Relaxed crystal structures

RbNa2Ag3As2 (R-3m), relaxed in r2SCAN+rVV10:
{"group": "R-3m", "cell": {"a": 5.698, "c": 20.735}, "sites": [["Rb", "3a", 0, 0, 0], ["Na", "6c", 0, 0, 0.4099], ["Ag", "9d", 0.5, 0, 0.5], ["As", "6c", 0, 0, 0.2609]]}

CsRb2Ag3As2 (R-3m), relaxed in r2SCAN+rVV10:
{"group": "R-3m", "cell": {"a": 6.154, "c": 21.828}, "sites": [["Cs", "3a", 0, 0, 0], ["Rb", "6c", 0, 0, 0.4094], ["Ag", "9d", 0.5, 0, 0.5], ["As", "6c", 0, 0, 0.2501]]}

Rb3Ag3As2 (R-3m), relaxed in r2SCAN+rVV10:
{"group": "R-3m", "cell": {"a": 6.109, "c": 21.648}, "sites": [["Rb", "3a", 0, 0, 0], ["Rb", "6c", 0, 0, 0.4093], ["Ag", "9d", 0.5, 0, 0.5], ["As", "6c", 0, 0, 0.2515]]}

Rb2KAg3As2 (R-3m), relaxed in r2SCAN+rVV10:
{"group": "R-3m", "cell": {"a": 6.08, "c": 21.529}, "sites": [["K", "3a", 0, 0, 0], ["Rb", "6c", 0, 0, 0.4093], ["Ag", "9d", 0.5, 0, 0.5], ["As", "6c", 0, 0, 0.2525]]}

Rb3Au3As2 (R-3m), relaxed in r2SCAN+rVV10:
{"group": "R-3m", "cell": {"a": 6.266, "c": 20.601}, "sites": [["Rb", "3a", 0, 0, 0], ["Rb", "6c", 0, 0, 0.4148], ["Au", "9d", 0.5, 0, 0.5], ["As", "6c", 0, 0, 0.2506]]}

Rb3Li3As2 (R-3m), relaxed in r2SCAN+rVV10:
{"group": "R-3m", "cell": {"a": 6.157, "c": 22.238}, "sites": [["Rb", "3a", 0, 0, 0], ["Rb", "6c", 0, 0, 0.399], ["Li", "9d", 0.5, 0, 0.5], ["As", "6c", 0, 0, 0.2438]]}

Cs2RbAg3As2 (R-3m), relaxed in r2SCAN+rVV10:
{"group": "R-3m", "cell": {"a": 6.336, "c": 21.824}, "sites": [["Rb", "3a", 0, 0, 0], ["Cs", "6c", 0, 0, 0.4094], ["Ag", "9d", 0.5, 0, 0.5], ["As", "6c", 0, 0, 0.2474]]}
